Relaxed structures from a DFT study of an adlayer of N(CH3)2 on Ni-terminated δ-Ni2Si(100) (axes b < a < c)

They can include metastable forms and reference structures, such as a clean host or a free molecule. Learned potentials proposed many of the starting structures, and made any amorphous part.

A slab (C12H36N6Ni48Si24), relaxed in rev-vdW-DF2 with the first 32 atoms held:
126
Lattice="10.2355 0 0 -0.551 10.2207 0 0 0 25" pbc="T T F"
Ni 0.311 1.679 6
Ni 7.85 4.234 6
Ni 5.154 6.789 6
Ni 2.457 9.344 6
Ni 4.737 0.949 6.646
Ni 2.041 3.504 6.646
Ni 9.58 6.059 6.646
Ni 6.883 8.614 6.646
Si 9.008 0.055 6.872
Si 6.311 2.61 6.872
Si 3.615 5.165 6.872
Si 0.918 7.72 6.872
Si 2.542 1.332 7.232
Si -0.155 3.887 7.232
Si 7.384 6.443 7.232
Si 4.687 8.998 7.232
Ni 8.507 2.226 7.459
Ni 5.81 4.782 7.459
Ni 3.114 7.337 7.459
Ni 0.417 9.892 7.459
Ni 6.777 0.401 8.104
Ni 4.081 2.956 8.104
Ni 1.384 5.511 8.104
Ni 8.923 8.067 8.104
Ni 0.762 2.154 8.508
Ni 8.3 4.709 8.508
Ni 5.604 7.264 8.508
Ni 2.907 9.819 8.508
Ni 9.268 0.329 9.154
Ni 6.571 2.884 9.154
Ni 3.874 5.439 9.154
Ni 1.178 7.994 9.154
Si 5 1.209 9.326
Si 9.842 6.32 9.325
Si 2.285 3.783 9.354
Si 7.127 8.894 9.354
Si 8.746 2.47 9.771
Si 6.041 5.018 9.772
Si 3.353 7.58 9.771
Si 0.647 10.129 9.772
Ni 2.783 1.591 9.886
Ni 7.625 6.702 9.886
Ni 0.081 4.143 9.958
Ni 4.923 9.253 9.959
Ni 7.209 0.856 10.599
Ni 4.453 3.374 10.591
Ni 1.816 5.966 10.599
Ni 9.295 8.485 10.591
Ni 0.405 1.75 10.987
Ni 7.932 4.293 11.01
Ni 5.248 6.86 10.986
Ni 2.539 9.403 11.01
Ni 4.718 0.973 11.578
Ni 1.991 3.521 11.618
Ni 9.56 6.084 11.578
Ni 6.833 8.632 11.618
Si 6.28 2.576 12.059
Si 3.592 5.076 12.118
Si 0.887 7.687 12.057
Si 8.434 10.188 12.119
Si 2.55 1.361 12.198
Ni 8.536 2.179 12.204
Ni 5.822 4.785 12.16
Si 7.393 6.472 12.198
Ni 3.144 7.288 12.203
Ni 0.428 9.896 12.16
Si -0.163 4.008 12.338
Si 4.679 9.118 12.34
Ni 6.832 0.461 13.056
Ni 4.1 2.94 13.073
Ni 1.439 5.571 13.055
Ni 8.943 8.052 13.073
N 9.398 3.132 13.803
N 4.005 8.238 13.802
H 7.856 4.553 14.124
H 2.46 9.655 14.125
H 0.453 1.475 14.187
H 5.292 6.577 14.187
C 0.212 2.466 14.602
H 1.128 3.072 14.581
C 8.274 3.658 14.606
C 5.055 7.569 14.6
H 5.973 8.173 14.576
C 2.881 8.761 14.607
H 7.476 2.908 14.663
H 2.085 8.009 14.664
N 6.884 0.48 14.88
N 4.114 2.943 14.918
N 1.492 5.591 14.88
N 8.959 8.062 14.918
H 8.97 0.441 15.029
H 5.622 4.409 15.036
H 3.577 5.538 15.029
H 0.232 9.527 15.028
H 4.831 0.537 15.199
H 9.674 5.66 15.198
H 2.636 1.478 15.264
H 7.483 6.596 15.271
H -0.116 2.345 15.642
H 8.597 3.916 15.624
H 4.729 7.452 15.641
H 3.204 9.019 15.624
C 8.087 0.553 15.66
C 5.121 3.665 15.671
C 2.695 5.655 15.659
C -0.269 8.787 15.667
C 5.754 0.372 15.753
C 3.204 2.247 15.804
C 0.361 5.491 15.753
C 8.05 7.369 15.807
H 5.899 2.985 16.07
H 0.508 8.108 16.07
H 8.151 1.519 16.205
H 2.764 6.619 16.207
H 5.173 9.599 16.249
H 2.476 2.941 16.271
H 0.325 4.499 16.251
H 7.32 8.063 16.27
H 2.699 4.872 16.442
H 7.546 9.994 16.444
H 4.689 4.182 16.55
H 9.535 9.309 16.544
H 5.816 1.107 16.58
H 3.735 1.762 16.646
H 0.427 6.228 16.578
H 8.582 6.889 16.652

A slab (C12H36N6Ni48Si24), relaxed in rev-vdW-DF2 with the first 32 atoms held:
126
Lattice="10.2355 0 0 -0.551 10.2207 0 0 0 25" pbc="T T F"
Ni 0.311 1.679 6
Ni 7.85 4.234 6
Ni 5.154 6.789 6
Ni 2.457 9.344 6
Ni 4.737 0.949 6.646
Ni 2.041 3.504 6.646
Ni 9.58 6.059 6.646
Ni 6.883 8.614 6.646
Si 9.008 0.055 6.872
Si 6.311 2.61 6.872
Si 3.615 5.165 6.872
Si 0.918 7.72 6.872
Si 2.542 1.332 7.232
Si -0.155 3.887 7.232
Si 7.384 6.443 7.232
Si 4.687 8.998 7.232
Ni 8.507 2.226 7.459
Ni 5.81 4.782 7.459
Ni 3.114 7.337 7.459
Ni 0.417 9.892 7.459
Ni 6.777 0.401 8.104
Ni 4.081 2.956 8.104
Ni 1.384 5.511 8.104
Ni 8.923 8.067 8.104
Ni 0.762 2.154 8.508
Ni 8.3 4.709 8.508
Ni 5.604 7.264 8.508
Ni 2.907 9.819 8.508
Ni 9.268 0.329 9.154
Ni 6.571 2.884 9.154
Ni 3.874 5.439 9.154
Ni 1.178 7.994 9.154
Si 9.829 6.331 9.347
Si 7.14 8.885 9.275
Si 4.976 1.247 9.435
Si 2.318 3.761 9.369
Si 8.715 2.486 9.768
Si 6.038 4.983 9.801
Si 3.345 7.571 9.776
Si 0.67 10.143 9.763
Ni 0.099 4.14 9.883
Ni 7.613 6.706 9.907
Ni 4.924 9.256 9.868
Ni 2.768 1.588 10.025
Ni 7.141 0.818 10.521
Ni 1.761 5.91 10.598
Ni 9.371 8.505 10.575
Ni 4.492 3.407 10.658
Ni 0.319 1.746 11.025
Ni 7.958 4.379 10.968
Ni 5.237 6.762 11.027
Ni 2.596 9.438 10.999
Ni 6.87 8.608 11.498
Ni 2 3.496 11.629
Ni 9.547 6.088 11.612
Ni 4.73 1.009 11.727
Si 9.002 0.066 11.937
Ni 8.361 2.298 12.113
Si 3.62 5.129 12.074
Ni 3.116 7.331 12.134
Si 0.875 7.628 12.145
Ni 0.458 9.846 12.149
Si -0.184 3.901 12.188
Si 4.72 8.999 12.174
Ni 5.907 4.604 12.325
Si 7.384 6.54 12.267
Si 2.564 1.424 12.437
Ni 6.923 0.264 12.93
Si 6.164 2.39 12.928
Ni 8.92 8.194 13.035
Ni 1.381 5.493 13.075
Ni 4.002 3.101 13.198
N 1.781 0.466 13.817
N 6.714 5.804 13.806
H 8.447 4.664 14.143
H 2.986 9.534 14.073
H 0.262 1.891 14.159
H 5.564 7.57 14.197
H 4.691 6.041 14.42
N 6.608 1.457 14.521
H 10.089 0.222 14.636
C 0.653 0.974 14.617
H 8.429 2.507 14.586
C 5.66 6.533 14.551
C 2.048 9.745 14.597
C 7.793 5.349 14.691
H 1.52 8.796 14.721
N 1.362 5.47 14.926
N 8.783 8.326 14.875
H 6.894 9.211 14.88
H 4.64 0.895 14.952
N 3.966 3.301 15.039
H 8.388 6.218 15.001
H 2.871 6.931 15.088
H -0.064 3.948 15.229
C 7.777 1.938 15.266
H 1.971 2.797 15.33
H 5.92 3.973 15.253
H 0.333 7.374 15.348
C 5.628 0.809 15.404
H 7.407 4.843 15.585
H 5.907 6.552 15.621
C 7.636 8.817 15.587
H 5.302 9.964 15.563
H 2.266 10.161 15.596
H 8.361 1.116 15.694
H 0.966 1.178 15.653
C 2.319 6.219 15.717
C 0.443 4.749 15.782
C 9.791 7.966 15.835
C 2.906 2.841 15.883
C 5.036 3.793 15.859
H 7.459 2.596 16.095
H 9.904 5.412 16.21
H 3.051 5.549 16.204
H 7.167 8.024 16.207
H 3.13 1.839 16.313
H 0.007 8.862 16.315
H 7.925 9.609 16.309
H 5.613 1.288 16.396
H 4.756 4.739 16.366
H 1.834 6.783 16.542
H 5.289 3.096 16.684
H 0.957 4.3 16.651
H 9.356 7.372 16.669
H 2.773 3.508 16.758

A slab (C14H42N7Ni48Si24), relaxed in rev-vdW-DF2 with the first 32 atoms held:
135
Lattice="10.2355 0 0 -0.551 10.2207 0 0 0 25" pbc="T T F"
Ni 0.311 1.679 6
Ni 7.85 4.234 6
Ni 5.154 6.789 6
Ni 2.457 9.344 6
Ni 4.737 0.949 6.646
Ni 2.041 3.504 6.646
Ni 9.58 6.059 6.646
Ni 6.883 8.614 6.646
Si 9.008 0.055 6.872
Si 6.311 2.61 6.872
Si 3.615 5.165 6.872
Si 0.918 7.72 6.872
Si 2.542 1.332 7.232
Si -0.155 3.887 7.232
Si 7.384 6.443 7.232
Si 4.687 8.998 7.232
Ni 8.507 2.226 7.459
Ni 5.81 4.782 7.459
Ni 3.114 7.337 7.459
Ni 0.417 9.892 7.459
Ni 6.777 0.401 8.104
Ni 4.081 2.956 8.104
Ni 1.384 5.511 8.104
Ni 8.923 8.067 8.104
Ni 0.762 2.154 8.508
Ni 8.3 4.709 8.508
Ni 5.604 7.264 8.508
Ni 2.907 9.819 8.508
Ni 9.268 0.329 9.154
Ni 6.571 2.884 9.154
Ni 3.874 5.439 9.154
Ni 1.178 7.994 9.154
Si 4.973 1.214 9.312
Si 2.293 3.753 9.312
Si 9.835 6.319 9.303
Si 7.129 8.883 9.303
Si 8.76 2.494 9.729
Si 3.367 7.604 9.729
Si 0.661 10.149 9.729
Si 6.058 5.043 9.777
Ni 0.104 4.158 9.924
Ni 7.623 6.695 9.898
Ni 4.944 9.271 9.924
Ni 2.762 1.564 10.011
Ni 7.226 0.89 10.556
Ni 4.486 3.384 10.585
Ni 1.848 5.986 10.556
Ni 9.299 8.463 10.592
Ni 0.312 1.8 11.003
Ni 2.578 9.352 11.003
Ni 7.976 4.197 11.097
Ni 5.11 6.913 11.097
Ni 4.748 0.97 11.577
Ni 2.061 3.516 11.577
Ni 9.597 6.001 11.55
Ni 6.824 8.629 11.55
Si 6.291 2.629 11.925
Si 3.635 5.146 11.924
Si 0.819 7.684 11.919
Si 8.426 10.174 11.919
Ni 0.412 9.887 12.031
Ni 5.855 4.829 12.149
Si 7.416 6.476 12.181
Si -0.099 3.805 12.337
Si 4.602 9.05 12.337
Si 2.728 1.529 12.402
Ni 8.53 2.121 12.475
Ni 3.007 7.354 12.475
Ni 6.856 0.504 12.987
Ni 1.482 5.595 12.987
Ni 4.239 3.123 13.239
Ni 8.854 7.994 13.201
N 1.803 0.553 13.622
H 0.164 1.864 13.956
H 2.649 9.207 13.956
N 0.345 4.368 14.062
N 5.14 9.523 14.062
H 8.674 5.234 14.157
H 6.108 7.666 14.157
N 7.846 1.65 14.289
H 7.095 3.638 14.256
H 4.599 6.003 14.256
N 2.573 6.646 14.289
H 10.197 0.174 14.408
C 0.665 1.006 14.402
H 0.972 8.914 14.408
C 1.765 9.662 14.402
H 4.415 0.903 14.506
H 2.013 3.181 14.507
C 9.485 4.93 14.822
C 5.76 8.46 14.822
C 7.169 2.76 14.913
C 3.718 6.03 14.913
C 5.013 0.153 15.023
C 1.23 3.737 15.023
H 6.142 2.459 15.149
H 3.473 4.988 15.149
H 7.167 6.214 15.068
H 0.718 7.308 15.057
N 8.636 7.764 15.142
H 8.056 10.053 15.057
N 4.283 3.17 15.262
C 8.296 0.82 15.399
H 0.964 1.207 15.444
H 9.83 5.808 15.368
C 1.72 7.051 15.4
H 6.618 8.851 15.369
H 1.95 9.971 15.444
H 9.123 4.186 15.544
H 5.036 8.058 15.544
H 2.845 1.653 15.612
H 5.732 4.699 15.645
H 5.748 0.675 15.65
H 0.655 3.098 15.709
H 1.712 4.499 15.651
H 3.855 9.764 15.709
C 7.736 6.814 15.79
H 7.675 3.047 15.851
H 3.978 6.55 15.85
H -0.234 9.205 15.947
H 9.107 1.311 15.97
H 2.167 7.887 15.97
H 7.474 0.685 16.127
H 1.63 6.223 16.128
C 3.496 2.34 16.152
C 5.072 4.003 16.175
C 9.281 8.445 16.256
H 8.28 6.122 16.461
H 7.015 7.32 16.461
H 4.141 1.739 16.831
H 2.861 2.952 16.83
H 5.695 3.384 16.851
H 4.421 4.591 16.851
H 9.815 7.725 16.917
H 8.533 8.939 16.917

A slab (C14H42N7Ni48Si24), relaxed in rev-vdW-DF2 with the first 32 atoms held:
135
Lattice="10.2355 0 0 -0.551 10.2207 0 0 0 25" pbc="T T F"
Ni 0.311 1.679 6
Ni 7.85 4.234 6
Ni 5.154 6.789 6
Ni 2.457 9.344 6
Ni 4.737 0.949 6.646
Ni 2.041 3.504 6.646
Ni 9.58 6.059 6.646
Ni 6.883 8.614 6.646
Si 9.008 0.055 6.872
Si 6.311 2.61 6.872
Si 3.615 5.165 6.872
Si 0.918 7.72 6.872
Si 2.542 1.332 7.232
Si -0.155 3.887 7.232
Si 7.384 6.443 7.232
Si 4.687 8.998 7.232
Ni 8.507 2.226 7.459
Ni 5.81 4.782 7.459
Ni 3.114 7.337 7.459
Ni 0.417 9.892 7.459
Ni 6.777 0.401 8.104
Ni 4.081 2.956 8.104
Ni 1.384 5.511 8.104
Ni 8.923 8.067 8.104
Ni 0.762 2.154 8.508
Ni 8.3 4.709 8.508
Ni 5.604 7.264 8.508
Ni 2.907 9.819 8.508
Ni 9.268 0.329 9.154
Ni 6.571 2.884 9.154
Ni 3.874 5.439 9.154
Ni 1.178 7.994 9.154
Si 4.99 1.204 9.286
Si 2.281 3.77 9.287
Si 9.827 6.324 9.301
Si 7.134 8.876 9.3
Si 8.758 2.499 9.742
Si 3.372 7.603 9.742
Si 6.037 5.022 9.782
Si 0.662 10.151 9.778
Ni 2.778 1.582 9.886
Ni 0.095 4.161 9.93
Ni 7.612 6.685 9.927
Ni 4.946 9.263 9.93
Ni 7.254 0.86 10.553
Ni 4.451 3.35 10.598
Ni 1.816 6.013 10.554
Ni 9.331 8.5 10.583
Ni 7.928 4.274 11.011
Ni 5.186 6.872 11.01
Ni 0.278 1.808 11.085
Ni 2.586 9.32 11.085
Ni 4.757 0.898 11.527
Ni 1.986 3.523 11.528
Ni 9.616 6.085 11.572
Ni 6.904 8.656 11.572
Si 6.233 2.576 11.867
Si 3.582 5.086 11.87
Si 9.04 0.037 11.97
Si 0.895 7.754 11.969
Ni 0.481 9.961 12.145
Si 2.6 1.396 12.175
Ni 5.737 4.706 12.19
Si 7.538 6.608 12.227
Ni 8.424 2.243 12.437
Si 9.99 3.97 12.379
Ni 3.131 7.257 12.438
Si 4.772 8.915 12.378
Ni 6.813 0.508 12.979
Ni 1.484 5.556 12.979
Ni 4.028 2.905 13.24
Ni 9.08 8.239 13.196
N 6.659 5.688 13.569
H 0.92 2.226 13.992
H 8.109 4.201 13.979
H 5.077 7.041 13.968
H 2.964 9.978 13.987
N 0.409 4.289 14.125
N 5.053 9.588 14.124
N 7.813 1.679 14.215
N 2.594 6.619 14.217
C 7.678 5.099 14.425
C 6.005 6.678 14.414
H 1.489 8.37 14.45
H 9.621 0.674 14.454
H 6.233 3.022 14.507
H 4.016 5.111 14.516
H 6.708 7.499 14.522
H 8.445 5.856 14.552
C 1.043 3.089 14.659
C 3.816 10.153 14.654
H 4.501 1.009 14.777
H 2.11 3.285 14.784
H -0.198 6.111 15.045
H 0.508 9.99 14.974
C 8.84 1.129 15.06
C 6.899 2.375 15.082
C 3.335 5.746 15.088
C 1.986 7.616 15.058
N 9.276 8.454 15.13
H 6.904 9.088 15.052
N 3.937 2.81 15.291
C 0.053 5.081 15.308
C 5.861 9.283 15.311
H 7.261 4.868 15.413
H 5.808 6.261 15.409
H 2.477 1.269 15.545
H 6.269 1.665 15.638
H 0.601 2.847 15.634
H 2.658 5.083 15.648
H 3.599 9.699 15.63
H 9.268 1.926 15.689
H 1.257 7.166 15.748
H 2.756 8.089 15.69
C -0.042 9.415 15.732
H 8.43 0.379 15.751
H 7.452 2.958 15.84
H 5.362 4.316 15.791
H 3.889 6.33 15.844
H 9.475 4.604 15.883
H 5.428 8.446 15.887
H 0.923 5.102 15.984
H 7.912 7.048 15.996
H 5.831 10.155 15.983
C 3.116 1.942 16.129
C 4.683 3.598 16.256
C 8.651 7.802 16.268
H 0.689 8.925 16.401
H 9.668 10.125 16.399
H 3.743 1.319 16.801
H 2.461 2.534 16.803
H 5.283 2.954 16.934
H 4.006 4.162 16.934
H 9.409 7.308 16.919
H 8.145 8.542 16.93

A slab (C14H42N7Ni48Si24), relaxed in rev-vdW-DF2 with the first 32 atoms held:
135
Lattice="10.2355 0 0 -0.551 10.2207 0 0 0 25" pbc="T T F"
Ni 0.311 1.679 6
Ni 7.85 4.234 6
Ni 5.154 6.789 6
Ni 2.457 9.344 6
Ni 4.737 0.949 6.646
Ni 2.041 3.504 6.646
Ni 9.58 6.059 6.646
Ni 6.883 8.614 6.646
Si 9.008 0.055 6.872
Si 6.311 2.61 6.872
Si 3.615 5.165 6.872
Si 0.918 7.72 6.872
Si 2.542 1.332 7.232
Si -0.155 3.887 7.232
Si 7.384 6.443 7.232
Si 4.687 8.998 7.232
Ni 8.507 2.226 7.459
Ni 5.81 4.782 7.459
Ni 3.114 7.337 7.459
Ni 0.417 9.892 7.459
Ni 6.777 0.401 8.104
Ni 4.081 2.956 8.104
Ni 1.384 5.511 8.104
Ni 8.923 8.067 8.104
Ni 0.762 2.154 8.508
Ni 8.3 4.709 8.508
Ni 5.604 7.264 8.508
Ni 2.907 9.819 8.508
Ni 9.268 0.329 9.154
Ni 6.571 2.884 9.154
Ni 3.874 5.439 9.154
Ni 1.178 7.994 9.154
Si 4.999 1.206 9.346
Si 7.135 8.88 9.336
Si 2.276 3.789 9.374
Si 9.838 6.322 9.375
Si 8.747 2.497 9.739
Si 3.36 7.582 9.745
Si 6.052 5.039 9.752
Si 0.651 10.128 9.767
Ni 2.781 1.594 9.867
Ni 7.642 6.716 9.943
Ni 4.931 9.251 9.941
Ni 0.081 4.143 9.975
Ni 7.198 0.822 10.571
Ni 4.435 3.359 10.571
Ni 1.761 5.963 10.627
Ni 9.352 8.481 10.637
Ni 0.405 1.743 10.971
Ni 7.952 4.382 11.03
Ni 5.297 6.92 11.019
Ni 2.552 9.447 10.955
Ni 4.746 0.906 11.617
Ni 6.979 8.632 11.61
Ni 1.952 3.529 11.659
Ni 9.556 6.127 11.661
Si 6.241 2.566 11.995
Si 3.55 5.101 12.019
Si 9.055 0.025 12.067
Ni 8.479 2.209 12.057
Ni 5.805 4.799 12.09
Ni 3.091 7.322 12.074
Ni 0.497 9.915 12.148
Si 2.595 1.402 12.174
Si 0.88 7.684 12.174
Si 4.849 9.019 12.326
Si -0.18 4.015 12.389
Si 7.382 6.513 12.381
Ni 4.123 3.023 13.046
Ni 6.906 0.419 13.064
Ni 1.438 5.581 13.259
Ni 9.26 8.415 13.473
N 9.211 2.998 13.713
N 3.935 8.156 13.659
H 7.465 4.123 14.047
H 5.227 6.526 13.975
H 2.854 9.931 13.958
H 0.87 2.162 14.059
N 7.874 7.028 14.104
H 9.758 1.026 14.244
H 9.088 5.339 14.161
C 10.077 2.056 14.422
C 4.362 6.999 14.447
H 1.993 8.455 14.431
C 2.974 8.947 14.42
C 8.043 3.336 14.539
H 3.568 6.243 14.473
H 1.516 0.26 14.622
H 7.396 2.457 14.628
H 6.302 8.365 14.576
H 5.761 4.665 14.817
C 8.718 6.102 14.841
N 6.818 0.504 14.913
H 4.769 0.927 14.95
N 4.152 3.318 14.868
C 7.002 7.694 15.071
H -0.02 4.055 15.233
N 1.412 5.555 15.187
H 9.618 6.598 15.201
H 2.325 2.396 15.336
N -0.276 8.897 15.284
H 10.049 2.244 15.502
H 8.35 3.655 15.548
C 5.138 4.128 15.541
H 4.587 7.307 15.478
H 3.332 9.076 15.45
C 0.601 10.021 15.546
H 8.233 10.201 15.474
C 5.592 0.707 15.629
H 8.156 5.657 15.677
H 6.488 6.937 15.684
H 7.604 8.294 15.744
C 3.233 2.76 15.826
C 7.867 0.401 15.898
C 0.588 4.623 15.917
H 2.371 7.334 15.886
H 0.648 0.574 16.164
H 5.805 3.525 16.194
H 4.654 4.871 16.21
C 2.068 6.346 16.216
H 1.472 9.718 16.163
H 8.095 1.393 16.347
H 5.703 1.547 16.344
H 4.801 10.044 16.261
H 3.667 1.916 16.401
H 1.18 3.92 16.531
H 2.959 3.515 16.584
H -0.076 5.14 16.641
H 2.965 5.83 16.622
C 9.641 8.434 16.637
H 9.053 7.517 16.701
H 6.984 9.988 16.745
H 1.391 6.481 17.079
H 0.342 8.253 17.198
H 9.102 9.216 17.216

A slab (C14H42N7Ni48Si24), relaxed in rev-vdW-DF2 with the first 32 atoms held:
135
Lattice="10.2355 0 0 -0.551 10.2207 0 0 0 25" pbc="T T F"
Ni 0.311 1.679 6
Ni 7.85 4.234 6
Ni 5.154 6.789 6
Ni 2.457 9.344 6
Ni 4.737 0.949 6.646
Ni 2.041 3.504 6.646
Ni 9.58 6.059 6.646
Ni 6.883 8.614 6.646
Si 9.008 0.055 6.872
Si 6.311 2.61 6.872
Si 3.615 5.165 6.872
Si 0.918 7.72 6.872
Si 2.542 1.332 7.232
Si -0.155 3.887 7.232
Si 7.384 6.443 7.232
Si 4.687 8.998 7.232
Ni 8.507 2.226 7.459
Ni 5.81 4.782 7.459
Ni 3.114 7.337 7.459
Ni 0.417 9.892 7.459
Ni 6.777 0.401 8.104
Ni 4.081 2.956 8.104
Ni 1.384 5.511 8.104
Ni 8.923 8.067 8.104
Ni 0.762 2.154 8.508
Ni 8.3 4.709 8.508
Ni 5.604 7.264 8.508
Ni 2.907 9.819 8.508
Ni 9.268 0.329 9.154
Ni 6.571 2.884 9.154
Ni 3.874 5.439 9.154
Ni 1.178 7.994 9.154
Si 2.294 3.78 9.345
Si 9.854 6.318 9.291
Si 7.12 8.908 9.329
Si 5 1.216 9.363
Si 6.06 5.036 9.743
Si 0.67 10.145 9.654
Si 8.77 2.455 9.769
Ni 7.673 6.75 9.839
Si 3.343 7.612 9.765
Ni 2.779 1.588 9.915
Ni 0.087 4.122 9.955
Ni 4.902 9.261 10.009
Ni 7.212 0.861 10.633
Ni 4.443 3.357 10.582
Ni 1.806 5.974 10.603
Ni 9.448 8.641 10.779
Ni 7.952 4.336 10.978
Ni 5.304 6.885 10.954
Ni 0.443 1.463 11.108
Ni 2.284 9.442 11.103
Ni 9.59 6.164 11.532
Ni 4.673 0.956 11.634
Ni 1.969 3.481 11.599
Ni 6.976 8.665 11.584
Si 6.269 2.566 12.014
Si 3.556 5.093 12.042
Ni 8.575 2.245 12.133
Ni 5.788 4.763 12.088
Si 7.361 6.415 12.088
Ni 3.185 7.336 12.105
Si 9.034 0.017 12.245
Si 2.504 1.322 12.249
Si 0.89 7.725 12.18
Si -0.091 4.141 12.28
Si 4.925 9.198 12.332
Ni 0.383 9.807 13.018
Ni 4.034 3.008 13.099
Ni 1.502 5.639 13.108
Ni 6.909 0.61 13.198
Ni 8.714 7.842 13.202
N 4.196 8.169 13.621
N 9.429 3.244 13.664
H 7.91 4.647 13.881
H 2.899 9.743 14.024
H 6.136 7.511 14.099
H 1.172 2.784 14.17
H 4.895 6.252 14.213
H 7.484 3.019 14.427
C 8.285 3.762 14.403
C 5.1 7.311 14.388
H 0.017 1.464 14.457
C 0.156 2.548 14.509
H 5.944 4.452 14.488
H 2.294 8.151 14.496
C 3.18 8.784 14.46
H 2.399 1.348 14.82
N 4.191 3.412 14.918
N 0.652 9.837 14.886
N 6.765 0.934 15.044
N 1.48 5.702 14.953
N 8.14 7.618 14.967
H 4.672 0.83 15.071
H 9.646 5.682 15.084
H 7.286 5.697 15.224
H 8.476 9.66 15.204
H 8.568 4.014 15.432
C 5.4 4.061 15.357
H 3.523 5.667 15.372
C 1.95 0.653 15.537
H 0.049 2.882 15.549
H 4.981 7.535 15.456
H -0.081 7.965 15.489
H 3.564 8.935 15.476
H 6.811 9.128 15.524
H 8.764 1.344 15.63
C 7.876 8.855 15.63
C 0.281 5.593 15.73
C 5.521 0.768 15.753
H 2.293 3.301 15.836
C 2.585 5.968 15.833
C 7.565 6.576 15.794
H 6.067 3.376 15.911
C 0.459 8.82 15.888
C 7.757 1.293 16.039
C 3.355 3.148 16.068
H 5.19 4.899 16.052
H 2.652 7.037 16.108
H 2.764 0.227 16.157
H 1.32 1.226 16.25
H 0.248 4.629 16.282
H 6.67 6.937 16.329
H 1.429 8.487 16.309
H 4.949 10.018 16.296
H 5.408 1.539 16.537
H 3.483 2.128 16.46
H 7.519 2.274 16.499
H 0.225 6.371 16.514
H 8.274 6.269 16.589
H 8.091 8.782 16.717
H 2.456 5.432 16.789
H -0.097 9.225 16.76
H 7.76 0.575 16.884
H 3.623 3.817 16.902

A slab (C16H48N8Ni48Si24), relaxed in rev-vdW-DF2 with the first 32 atoms held:
144
Lattice="10.2355 0 0 -0.551 10.2207 0 0 0 25" pbc="T T F"
Ni 0.311 1.679 6
Ni 7.85 4.234 6
Ni 5.154 6.789 6
Ni 2.457 9.344 6
Ni 4.737 0.949 6.646
Ni 2.041 3.504 6.646
Ni 9.58 6.059 6.646
Ni 6.883 8.614 6.646
Si 9.008 0.055 6.872
Si 6.311 2.61 6.872
Si 3.615 5.165 6.872
Si 0.918 7.72 6.872
Si 2.542 1.332 7.232
Si -0.155 3.887 7.232
Si 7.384 6.443 7.232
Si 4.687 8.998 7.232
Ni 8.507 2.226 7.459
Ni 5.81 4.782 7.459
Ni 3.114 7.337 7.459
Ni 0.417 9.892 7.459
Ni 6.777 0.401 8.104
Ni 4.081 2.956 8.104
Ni 1.384 5.511 8.104
Ni 8.923 8.067 8.104
Ni 0.762 2.154 8.508
Ni 8.3 4.709 8.508
Ni 5.604 7.264 8.508
Ni 2.907 9.819 8.508
Ni 9.268 0.329 9.154
Ni 6.571 2.884 9.154
Ni 3.874 5.439 9.154
Ni 1.178 7.994 9.154
Si 4.994 1.212 9.352
Si 2.291 3.774 9.351
Si 9.836 6.322 9.352
Si 7.133 8.884 9.351
Si 8.756 2.49 9.728
Si 3.362 7.6 9.728
Si 6.049 5.029 9.757
Si 0.656 10.14 9.757
Ni 2.795 1.598 9.924
Ni 0.089 4.145 9.909
Ni 7.638 6.709 9.924
Ni 4.932 9.255 9.909
Ni 7.17 0.815 10.592
Ni 4.461 3.362 10.647
Ni 1.777 5.925 10.592
Ni 9.303 8.472 10.647
Ni 0.439 1.806 10.985
Ni 7.977 4.369 11.001
Ni 5.281 6.916 10.985
Ni 2.583 9.479 11
Ni 4.789 0.936 11.623
Ni 2.02 3.545 11.623
Ni 9.631 6.047 11.623
Ni 6.862 8.655 11.623
Ni 8.463 2.169 12.014
Si 6.266 2.601 12.035
Ni 3.07 7.279 12.014
Si 0.873 7.711 12.035
Ni 5.868 4.847 12.102
Si 3.602 5.096 12.057
Ni 0.474 9.957 12.102
Si 8.444 10.206 12.057
Si 2.624 1.429 12.294
Si -0.131 3.908 12.345
Si 7.466 6.54 12.294
Si 4.711 9.019 12.345
Ni 6.872 0.411 13.268
Ni 1.479 5.521 13.268
Ni 4.496 3.324 13.427
Ni 9.339 8.434 13.427
N 9.19 2.924 13.657
N 3.797 8.034 13.657
H 0.443 1.47 13.831
H 5.286 6.581 13.831
H 7.55 4.209 13.895
H 2.157 9.319 13.895
N 3.13 1.92 13.996
N 7.972 7.03 13.996
H 4.32 0.231 14.08
H 9.162 5.341 14.08
H 1.465 3.134 14.243
H 6.308 8.245 14.244
H 9.115 0.975 14.444
C 9.807 1.823 14.382
C 8.04 3.39 14.422
H 3.722 6.085 14.443
C 4.414 6.933 14.381
C 2.647 8.5 14.422
H 7.295 2.587 14.52
H 1.902 7.697 14.52
H 1.446 0.225 14.79
C 3.974 1.016 14.751
H 6.288 5.335 14.791
C 8.816 6.126 14.751
C 2.252 2.697 14.854
C 7.095 7.808 14.854
H 4.894 1.494 15.085
H 9.737 6.604 15.084
N 6.821 0.403 15.245
N 1.428 5.513 15.244
H 2.785 3.548 15.278
N 4.924 3.824 15.305
H -0.102 4.07 15.284
H 7.628 8.659 15.279
N -0.468 8.934 15.304
H 4.741 9.18 15.284
H 10.075 2.13 15.4
H 8.348 3.704 15.429
H 4.682 7.24 15.4
H 2.956 8.814 15.429
H 3.429 0.607 15.612
H 8.271 5.718 15.612
H 1.847 2.069 15.659
C 5.887 4.83 15.668
H 6.69 7.18 15.659
C 0.494 9.941 15.667
C 0.54 4.615 15.964
C 5.383 9.726 15.965
H 8.12 1.873 16.146
H 2.726 6.983 16.147
H 0.596 0.477 16.349
C 7.744 0.86 16.287
H 6.731 4.405 16.251
C 2.352 5.969 16.285
H 1.339 9.516 16.25
H 8.62 0.186 16.367
H 3.23 5.296 16.362
H 5.439 5.587 16.35
H 3.818 2.481 16.61
C 4.7 3.123 16.575
H 1.097 3.881 16.579
H 8.662 7.591 16.61
C 9.544 8.233 16.575
H 5.94 8.992 16.579
H 5.299 0.058 16.687
H -0.094 5.169 16.687
H 5.579 2.504 16.853
H 0.188 7.614 16.852
H 7.238 0.848 17.27
H 1.849 5.953 17.27
H 4.58 3.867 17.389
H 9.424 8.977 17.389
